Relaxed structures from a DFT study of a Si dangling bond (backed by three C) near the interface of SiO2 on the polar faces of 4H-SiC (model 2)

They can include metastable forms and reference structures, such as a clean host or a free molecule. Learned potentials proposed many of the starting structures, and made any amorphous part.

A periodic cell (C182H15O124Si238, net moment 1 μB), relaxed in HSE06:
559
Lattice="10.6704 11.089 0 -11.524 11.089 0 -0.5752 0.4311 25.8088" pbc="T T T"
C -2.28 4.261 0.745
C 2.791 5.805 0.734
C -4.025 10.176 0.676
C 7.073 10.176 0.676
C -6.978 10.985 0.692
C 4.119 10.985 0.692
C -9.938 11.713 0.693
C 1.16 11.713 0.692
C -1.844 12.409 0.671
C 9.253 12.409 0.672
C -7.838 13.962 0.717
C 3.26 13.962 0.716
C -2.707 15.351 0.745
C -5.706 16.162 0.71
C 5.392 16.162 0.708
C 2.364 16.894 0.735
C 0.7 3.565 0.82
C -0.187 6.511 0.787
C -3.141 7.255 0.785
C -6.136 7.998 0.77
C 4.961 7.998 0.77
C 1.959 8.741 0.788
C -0.998 9.476 0.789
C -4.84 13.156 0.782
C 6.257 13.156 0.782
C 0.274 14.654 0.82
C -0.614 17.6 0.787
C -3.568 18.344 0.785
C 1.533 19.83 0.788
C -1.424 20.565 0.789
Si -7.417 9.232 1.324
Si 3.68 9.232 1.323
Si -2.292 10.698 1.306
Si 8.805 10.698 1.307
Si -8.258 12.227 1.349
Si 2.84 12.227 1.348
Si -6.124 14.406 1.332
Si 4.974 14.406 1.332
Si 0.281 1.827 1.356
Si 2.401 4.078 1.392
Si -0.592 4.782 1.414
Si -3.552 5.526 1.355
Si 4.51 6.291 1.357
Si 1.524 7.027 1.394
Si -1.445 7.758 1.388
Si -4.435 8.465 1.378
Si 6.662 8.465 1.379
Si -10.391 9.993 1.353
Si 0.707 9.993 1.353
Si -5.272 11.442 1.36
Si 5.826 11.442 1.36
Si -0.145 12.916 1.355
Si -3.13 13.633 1.356
Si 7.967 13.633 1.357
Si 1.974 15.166 1.392
Si -1.019 15.871 1.414
Si -3.979 16.616 1.355
Si 4.083 17.38 1.357
Si 1.098 18.116 1.394
Si -1.872 18.847 1.389
C 0.271 1.832 3.248
C -3.571 5.526 3.249
C 4.527 6.275 3.249
C -7.414 9.25 3.229
C 3.683 9.25 3.229
C -10.4 9.99 3.247
C 0.697 9.99 3.246
C -2.309 10.708 3.216
C 8.788 10.708 3.216
C -5.278 11.441 3.246
C 5.82 11.441 3.247
C -8.26 12.203 3.24
C 2.838 12.203 3.24
C -0.156 12.921 3.247
C -3.135 13.654 3.247
C 7.962 13.654 3.247
C -6.127 14.418 3.23
C 4.97 14.418 3.23
C -3.997 16.615 3.249
C 4.101 17.363 3.249
C 2.404 4.064 3.271
C -0.588 4.793 3.287
C 1.544 7.02 3.273
C -1.439 7.755 3.272
C -4.427 8.488 3.263
C 6.67 8.488 3.263
C 1.978 15.152 3.271
C -1.014 15.882 3.287
C 1.117 18.109 3.273
C -1.866 18.844 3.272
Si 0.696 3.559 3.891
Si -2.296 4.291 3.884
Si 2.826 5.787 3.889
Si -0.159 6.525 3.895
Si -3.145 7.255 3.879
Si -6.141 8.005 3.864
Si 4.956 8.005 3.864
Si 1.975 8.756 3.869
Si -1.012 9.487 3.862
Si -4.001 10.213 3.87
Si 7.097 10.213 3.87
Si -6.987 10.964 3.868
Si 4.11 10.964 3.868
Si -9.969 11.702 3.878
Si 1.129 11.702 3.878
Si -1.863 12.424 3.866
Si 9.234 12.424 3.867
Si -4.85 13.175 3.861
Si 6.248 13.175 3.861
Si -7.832 13.925 3.877
Si 3.266 13.925 3.877
Si 0.27 14.648 3.891
Si -2.723 15.38 3.883
Si -5.709 16.134 3.87
Si 5.389 16.134 3.87
Si 2.4 16.875 3.888
Si -0.586 17.614 3.894
Si -3.572 18.344 3.879
Si 1.548 19.845 3.869
Si -1.439 20.576 3.863
C -6.143 7.999 5.747
C 4.954 8 5.747
C -1.007 9.487 5.748
C -3.997 10.223 5.75
C -4.856 13.181 5.748
C 6.242 13.181 5.749
C -1.434 20.576 5.749
C 0.698 3.562 5.776
C -2.295 4.293 5.765
C 2.826 5.779 5.767
C -0.152 6.521 5.771
C -3.143 7.252 5.758
C 1.974 8.749 5.753
C 7.1 10.223 5.751
C -6.991 10.965 5.753
C 4.107 10.966 5.753
C -9.971 11.704 5.766
C 1.127 11.704 5.765
C -1.858 12.434 5.751
C 9.239 12.434 5.752
C -7.837 13.918 5.767
C 3.261 13.918 5.767
C 0.271 14.651 5.776
C -2.722 15.382 5.764
C -5.71 16.129 5.755
C 5.387 16.128 5.755
C 2.4 16.868 5.767
C -0.579 17.61 5.771
C -3.57 18.341 5.758
C 1.547 19.838 5.754
Si 1.981 2.335 6.406
Si -1.01 3.067 6.401
Si 4.11 4.555 6.402
Si 1.124 5.288 6.409
Si -1.856 6.016 6.384
Si -4.858 6.763 6.373
Si 6.24 6.763 6.373
Si 3.242 7.507 6.377
Si 0.268 8.25 6.39
Si -2.712 8.986 6.367
Si 8.385 8.987 6.368
Si -5.712 9.727 6.367
Si 5.386 9.728 6.367
Si -8.695 10.469 6.394
Si 2.403 10.47 6.394
Si -0.583 11.206 6.393
Si 10.515 11.206 6.394
Si -3.569 11.957 6.37
Si 7.529 11.957 6.372
Si -6.556 12.686 6.394
Si 4.541 12.687 6.395
Si 1.554 13.424 6.406
Si -1.437 14.156 6.4
Si -4.43 14.902 6.396
Si 6.668 14.902 6.398
Si 3.683 15.643 6.402
Si 0.698 16.377 6.408
Si -2.283 17.105 6.383
Si 2.815 18.596 6.377
Si -0.159 19.339 6.39
C -2.712 8.985 8.245
C -5.712 9.723 8.247
C 5.385 9.725 8.249
C -3.138 20.075 8.246
C -1.006 3.07 8.299
C -4.002 3.818 8.296
C 1.127 5.286 8.306
C -1.842 6.006 8.262
C -4.856 6.76 8.256
C 3.229 7.501 8.254
C 0.267 8.247 8.284
C -8.697 10.469 8.288
C 2.401 10.469 8.288
C -11.683 11.206 8.291
C -0.586 11.205 8.29
C -3.565 11.972 8.25
C 7.533 11.972 8.253
C -6.555 12.687 8.291
C 4.543 12.688 8.293
C -9.544 13.424 8.302
C 1.553 13.424 8.301
C -1.434 14.159 8.296
C -4.429 14.907 8.295
C -7.417 15.645 8.298
C 3.681 15.644 8.299
C 0.7 16.376 8.305
C -2.269 17.095 8.261
C -5.282 17.849 8.256
C 2.802 18.589 8.254
C -0.16 19.336 8.285
Si -3.122 7.239 8.83
Si -6.165 7.984 8.837
Si 4.933 7.985 8.837
Si -3.992 10.244 8.821
Si 7.105 10.245 8.823
Si -3.549 18.328 8.83
Si -1.436 1.351 8.921
Si 0.698 3.564 8.934
Si -2.29 4.298 8.922
Si -5.286 5.049 8.923
Si 2.828 5.788 8.932
Si -0.151 6.521 8.922
Si -9.124 8.741 8.906
Si 1.973 8.741 8.906
Si -1.015 9.475 8.902
Si -6.982 10.954 8.897
Si 4.116 10.956 8.899
Si -9.979 11.7 8.921
Si 1.118 11.7 8.921
Si -1.865 12.439 8.917
Si -4.846 13.183 8.918
Si 6.252 13.183 8.92
Si -7.836 13.92 8.925
Si 3.261 13.919 8.926
Si 0.271 14.654 8.932
Si -2.717 15.388 8.92
Si -5.712 16.138 8.922
Si 2.401 16.877 8.932
Si -0.579 17.61 8.921
Si -1.442 20.565 8.904
C -3.113 7.229 10.673
C -6.175 7.971 10.686
C 4.922 7.973 10.686
C -3.988 10.25 10.662
C 7.11 10.252 10.664
C -3.54 18.319 10.674
C -1.436 1.347 10.822
C 0.697 3.568 10.829
C -2.295 4.301 10.819
C -5.29 5.045 10.826
C 2.826 5.795 10.838
C -0.15 6.527 10.822
C -9.116 8.745 10.795
C 1.982 8.746 10.794
C -1.014 9.471 10.793
C -6.975 10.95 10.783
C 4.122 10.952 10.785
C -9.982 11.702 10.814
C 1.113 11.702 10.812
C -1.867 12.436 10.816
C -4.841 13.178 10.818
C 6.258 13.179 10.822
C -7.836 13.921 10.815
C 3.261 13.92 10.816
C 0.268 14.659 10.825
C -2.723 15.39 10.817
C -5.716 16.135 10.824
C 2.399 16.882 10.838
C -0.578 17.616 10.822
C -1.441 20.561 10.796
Si -4.427 8.486 11.094
Si 6.67 8.487 11.095
Si -3.576 5.561 11.413
Si -1.46 7.744 11.417
Si -7.391 9.213 11.399
Si 3.707 9.215 11.4
Si -10.398 9.967 11.43
Si 0.699 9.967 11.428
Si -2.313 10.695 11.397
Si 8.785 10.696 11.401
Si -5.253 11.431 11.396
Si 5.845 11.433 11.399
Si -8.26 12.184 11.414
Si 2.834 12.184 11.416
Si -4.003 16.65 11.412
Si -1.887 18.833 11.418
Si 0.264 1.849 11.473
Si -2.706 2.577 11.482
Si 2.405 4.066 11.464
Si -0.591 4.802 11.452
Si -6.563 6.289 11.466
Si 4.535 6.29 11.465
Si 1.555 7.044 11.473
Si -0.168 12.94 11.465
Si -3.135 13.666 11.477
Si -6.126 14.4 11.463
Si 4.971 14.398 11.467
Si 1.977 15.153 11.465
Si -1.02 15.891 11.45
Si 1.127 18.131 11.473
C -4.432 8.476 12.816
C 6.666 8.477 12.818
C -0.604 4.818 13.341
C -3.594 5.596 13.307
C -1.495 7.744 13.348
C -7.343 9.205 13.299
C 3.755 9.208 13.302
C -10.395 9.959 13.329
C 0.701 9.964 13.322
C -2.335 10.66 13.292
C 8.764 10.661 13.297
C -5.222 11.398 13.301
C 5.874 11.401 13.304
C -8.24 12.173 13.296
C 2.843 12.169 13.295
C -1.036 15.905 13.34
C -4.02 16.686 13.307
C -1.921 18.833 13.348
C 0.249 1.861 13.409
C -2.693 2.581 13.421
C 2.409 4.071 13.362
C -6.554 6.3 13.448
C 4.544 6.304 13.444
C 1.552 7.086 13.392
C -0.185 12.951 13.386
C -3.125 13.668 13.416
C -6.117 14.379 13.383
C 4.977 14.375 13.388
C 1.981 15.155 13.364
C 1.124 18.168 13.391
Si -3.324 7.428 13.833
Si -4.052 9.969 13.813
Si 7.044 9.97 13.817
Si -6.928 10.936 13.836
Si 4.164 10.942 13.836
Si -3.75 18.517 13.834
Si -5.894 8.065 13.854
Si 5.204 8.066 13.854
Si -1.026 9.457 13.871
Si -9.962 11.696 13.916
Si 1.117 11.701 13.907
Si -7.847 13.889 13.942
Si 3.245 13.88 13.949
Si -5.687 16.133 13.947
Si -1.454 20.543 13.875
Si 0.681 3.612 13.996
Si -2.322 4.372 13.962
Si -5.26 5.04 13.95
Si 2.798 5.815 14.026
Si -0.181 6.549 13.951
Si -9.047 8.82 14.003
Si 2.051 8.83 14.006
Si -1.878 12.349 13.995
Si 9.221 12.348 14.006
Si -4.825 13.108 13.975
Si 6.276 13.11 13.98
Si 0.25 14.696 13.989
Si -2.754 15.456 13.962
Si 2.37 16.898 14.027
Si -0.61 17.634 13.95
C -4.417 8.502 15.126
C 6.679 8.501 15.128
H 1.09 11.698 15.374
O -1.126 9.44 15.503
O -6.831 10.856 15.462
O 4.263 10.878 15.463
O -1.556 20.52 15.505
O 0.688 3.886 15.636
O -2.488 4.541 15.6
O -5.09 5.044 15.584
O -0.055 6.426 15.586
O -8.863 9.195 15.637
O 2.241 9.217 15.641
O -1.806 12.002 15.623
O 9.292 11.996 15.633
O -4.768 12.965 15.603
O 6.344 12.972 15.608
O 3.164 13.747 15.573
O -7.921 13.781 15.566
O 0.255 14.965 15.63
O -2.931 15.604 15.602
O -5.523 16.151 15.581
O -0.486 17.506 15.586
O 2.499 5.767 15.666
O 2.068 16.847 15.667
H -4.401 8.515 16.21
H 6.694 8.513 16.212
Si 0.576 16.457 16.25
Si 1.008 5.379 16.251
Si -3.787 4.835 16.53
Si -7.935 10.257 16.479
Si 3.19 10.253 16.496
Si -1.507 10.639 16.491
Si 9.592 10.63 16.495
Si -4.229 15.911 16.532
O -8.656 11.611 17.049
Si -7.973 13.103 17.019
Si 3.15 13.104 17.045
O 2.509 11.595 17.141
Si -4.963 13.195 17.188
Si 6.169 13.212 17.195
O -2.775 10.231 17.437
O 8.326 10.223 17.442
O -3.592 6.089 17.506
O -0.258 10.816 17.492
O -4.55 14.705 17.531
O 6.609 14.714 17.538
O -4.003 17.151 17.518
O -0.68 21.893 17.492
O 4.051 9.523 17.64
O -6.485 12.928 17.602
O 4.645 12.98 17.619
O -7.1 9.56 17.666
O 0.836 5.493 17.848
O 0.402 16.567 17.847
O -8.746 14.146 17.985
O 2.36 14.15 17.995
O -4.026 12.329 18.14
O 7.093 12.331 18.144
O 5.799 7.709 18.475
O -5.297 7.753 18.459
Si -3.181 11.122 18.739
Si 7.925 11.116 18.744
Si -6.607 8.6 18.847
Si 4.503 8.58 18.849
O 0.757 1.811 18.887
Si -4.2 6.652 18.885
O 0.329 12.91 18.887
Si -4.613 17.714 18.896
Si -11.358 11.447 18.965
Si -0.268 11.459 18.965
O -7.794 7.555 19.085
O 3.291 7.564 19.089
Si -9.583 13.856 19.337
Si 1.518 13.859 19.343
Si 0.559 5.41 19.444
Si 0.133 16.496 19.444
O -1.806 11.573 19.455
O 9.302 11.554 19.464
O -2.987 7.435 19.58
O -3.41 18.516 19.585
O 1.113 3.996 19.949
O -4.773 5.515 19.916
O -0.972 5.758 19.866
O -0.505 8.341 19.937
O -4.042 10.417 19.895
O 7.058 10.415 19.898
O -5.176 16.578 19.933
O -1.396 16.843 19.873
O -0.931 19.428 19.938
O -10.441 10.628 20.017
O 0.643 10.637 20.02
O 0.694 15.087 19.96
O -6.336 9.37 20.248
O 4.771 9.361 20.244
O 3.794 5.264 20.312
O 1.421 6.439 20.334
Si -1.591 7.197 20.313
O 3.354 16.343 20.32
O 0.994 17.536 20.324
Si -2.013 18.283 20.318
Si 2.997 6.661 20.378
O -6.203 11.919 20.392
O 4.892 11.913 20.391
O -8.588 13.211 20.423
O 2.509 13.207 20.429
Si 2.571 17.748 20.375
Si -5.396 10.58 20.758
Si 5.703 10.576 20.758
Si 0.174 9.421 20.944
Si -6.294 15.941 20.927
Si 4.8 15.943 20.92
Si -0.248 20.506 20.944
Si -7.171 12.962 21.14
Si 3.931 12.961 21.139
O -6.306 14.337 21.116
O 4.798 14.337 21.103
O -7.615 7.407 21.717
O 3.48 7.408 21.719
O 1.378 8.86 21.839
O 0.952 19.943 21.844
O -1.924 7.42 21.89
O -2.345 18.51 21.895
O -0.986 9.873 21.982
O -1.407 20.963 21.982
O -5.06 10.617 22.347
O 6.037 10.614 22.347
O -5.719 5.439 22.43
O -6.15 16.531 22.435
O -7.542 12.305 22.579
O 3.563 12.307 22.58
Si -8.408 8.424 22.668
Si 2.686 8.427 22.667
Si -1.768 8.743 22.819
Si -2.191 19.835 22.82
O -7.571 9.732 23.098
O 3.525 9.733 23.097
O -3.115 9.368 23.409
O 7.986 9.371 23.407
Si -4.097 10.629 23.645
Si 7.001 10.63 23.645
Si -8.009 11.19 23.642
Si 3.091 11.192 23.641
O -3.364 12.066 23.783
O 7.731 12.068 23.783
O -9.621 11.074 23.884
O 1.479 11.076 23.881
Si -6.025 15.804 23.866
Si 5.074 15.804 23.863
O -4.085 4.202 23.98
O -4.512 15.293 23.98
O -0.418 1.16 24.104
O 2.699 4.944 24.084
O 2.433 7.638 24.051
O -0.887 8.295 24.099
O -0.844 12.25 24.103
O -6.947 14.473 24.062
O 4.151 14.474 24.06
O 2.272 16.033 24.084
O 2.013 18.725 24.052
O -1.314 19.386 24.103
O -1.751 3.368 24.221
O -2.137 6.004 24.232
O -9.627 13.592 24.152
O 1.47 13.593 24.152
O -2.179 14.457 24.22
O -2.563 17.093 24.233
O 0.446 6.027 24.257
O 0.021 17.119 24.256
Si -1.815 1.798 24.614
Si -10.432 12.259 24.645
Si 0.666 12.26 24.644
Si -2.242 12.887 24.613
Si -2.714 4.578 24.713
Si 1.987 6.234 24.708
Si -8.455 14.568 24.681
Si 2.644 14.568 24.68
Si -3.14 15.668 24.713
Si 1.562 17.323 24.708
Si -0.847 6.827 24.769
Si -1.274 17.917 24.769
O -5.875 5.77 25.078
O -4.842 10.379 25.062
O 6.256 10.378 25.062
O -7.381 11.624 25.072
O 3.717 11.624 25.073
O -6.303 16.859 25.08
H 0.122 4.019 25.535
H -3.734 7.71 25.498
H -6.678 8.417 25.485
H 4.419 8.416 25.485
H 1.351 9.157 25.504
H -1.544 9.857 25.507
H -5.422 13.538 25.498
H 5.676 13.538 25.498
H -0.305 15.108 25.534
H -4.161 18.8 25.498
H 0.924 20.247 25.504
H -1.97 20.946 25.507
